Relaxed structures from a DFT study of atomic Cl adsorbed on Rh(211)

They can include metastable forms and reference structures, such as a clean host or a free molecule. Learned potentials proposed many of the starting structures, and made any amorphous part.

A slab (ClRh72), relaxed in rev-vdW-DF2 with the first 36 atoms held:
73
Lattice="10.4379 0 0 -2.0876 10.227 0 0 0 22.5" pbc="T T F"
Rh 9.394 0.852 6
Rh 7.307 2.557 6
Rh 5.219 4.261 6
Rh 3.131 5.966 6
Rh 1.044 7.67 6
Rh -1.044 9.375 6
Rh 3.479 0 6.778
Rh 1.392 1.704 6.778
Rh -0.696 3.409 6.778
Rh 7.654 5.114 6.778
Rh 5.567 6.818 6.778
Rh 3.479 8.523 6.778
Rh 5.915 0.852 7.556
Rh 3.827 2.557 7.556
Rh 1.74 4.261 7.556
Rh -0.348 5.966 7.556
Rh 8.002 7.67 7.556
Rh 5.915 9.375 7.556
Rh 0 0 8.334
Rh 8.35 1.704 8.334
Rh 6.263 3.409 8.334
Rh 4.175 5.114 8.334
Rh 2.088 6.818 8.334
Rh 0 8.523 8.334
Rh 2.436 0.852 9.112
Rh 0.348 2.557 9.112
Rh 8.698 4.261 9.112
Rh 6.611 5.966 9.112
Rh 4.523 7.67 9.112
Rh 2.436 9.375 9.112
Rh 6.959 0 9.89
Rh 4.871 1.704 9.89
Rh 2.783 3.409 9.89
Rh 0.696 5.114 9.89
Rh -1.392 6.818 9.89
Rh 6.959 8.523 9.89
Rh 9.382 0.837 10.655
Rh 7.295 2.543 10.655
Rh 5.207 4.246 10.655
Rh 3.123 5.947 10.656
Rh 1.034 7.658 10.652
Rh -1.06 9.363 10.656
Rh 1.371 1.685 11.395
Rh 9.722 3.386 11.398
Rh 7.636 5.089 11.398
Rh 5.552 6.794 11.395
Rh 3.462 8.498 11.397
Rh 1.371 10.205 11.397
Rh 5.914 0.851 12.178
Rh 3.82 2.561 12.179
Rh 1.724 4.272 12.199
Rh -0.348 5.966 12.186
Rh 8.016 7.657 12.199
Rh 5.921 9.368 12.179
Rh 0.001 0.004 13.04
Rh 8.348 1.701 13.039
Rh 6.26 3.406 13.039
Rh 4.179 5.116 13.04
Rh 2.092 6.818 13.028
Rh -0.001 8.526 13.027
Rh 2.432 0.842 13.692
Rh 0.341 2.547 13.692
Rh 8.676 4.234 13.69
Rh 6.603 5.957 13.692
Rh 4.514 7.664 13.692
Rh 2.431 9.369 13.694
Rh 4.833 1.664 14.414
Rh 2.759 3.361 14.415
Rh 6.917 8.489 14.415
Rh 4.839 10.182 14.414
Rh 0.694 5.065 14.457
Rh 8.999 6.807 14.457
Cl -0.232 6.108 16.349

A slab (ClRh72), relaxed in rev-vdW-DF2 with the first 36 atoms held:
73
Lattice="10.4379 0 0 -2.0876 10.227 0 0 0 22.5" pbc="T T F"
Rh 9.394 0.852 6
Rh 7.307 2.557 6
Rh 5.219 4.261 6
Rh 3.131 5.966 6
Rh 1.044 7.67 6
Rh -1.044 9.375 6
Rh 3.479 0 6.778
Rh 1.392 1.704 6.778
Rh -0.696 3.409 6.778
Rh 7.654 5.114 6.778
Rh 5.567 6.818 6.778
Rh 3.479 8.523 6.778
Rh 5.915 0.852 7.556
Rh 3.827 2.557 7.556
Rh 1.74 4.261 7.556
Rh -0.348 5.966 7.556
Rh 8.002 7.67 7.556
Rh 5.915 9.375 7.556
Rh 0 0 8.334
Rh 8.35 1.704 8.334
Rh 6.263 3.409 8.334
Rh 4.175 5.114 8.334
Rh 2.088 6.818 8.334
Rh 0 8.523 8.334
Rh 2.436 0.852 9.112
Rh 0.348 2.557 9.112
Rh 8.698 4.261 9.112
Rh 6.611 5.966 9.112
Rh 4.523 7.67 9.112
Rh 2.436 9.375 9.112
Rh 6.959 0 9.89
Rh 4.871 1.704 9.89
Rh 2.783 3.409 9.89
Rh 0.696 5.114 9.89
Rh -1.392 6.818 9.89
Rh 6.959 8.523 9.89
Rh 9.386 0.84 10.653
Rh 7.297 2.547 10.656
Rh 5.211 4.25 10.656
Rh 3.12 5.956 10.653
Rh 1.033 7.657 10.652
Rh -1.055 9.362 10.652
Rh 1.386 1.667 11.425
Rh 9.724 3.384 11.39
Rh 7.641 5.096 11.385
Rh 5.546 6.795 11.39
Rh 3.443 8.51 11.425
Rh 1.372 10.203 11.404
Rh 5.912 0.853 12.178
Rh 3.828 2.554 12.178
Rh 1.738 4.258 12.172
Rh -0.352 5.96 12.173
Rh 7.998 7.665 12.173
Rh 5.912 9.372 12.172
Rh 8.347 1.706 13.036
Rh 6.257 3.403 13.047
Rh 4.177 5.111 13.036
Rh 2.085 6.806 13.036
Rh -0.017 8.501 13.012
Rh 8.339 10.222 13.036
Rh 2.388 0.855 13.722
Rh 0.328 2.554 13.692
Rh 8.682 4.246 13.689
Rh 6.599 5.947 13.689
Rh 4.524 7.651 13.692
Rh 2.447 9.329 13.722
Rh 4.889 1.727 14.425
Rh 2.732 3.417 14.413
Rh 0.653 5.077 14.411
Rh 9.002 6.764 14.412
Rh 6.931 8.473 14.411
Rh 4.889 10.178 14.413
Cl 3.593 0.139 15.761
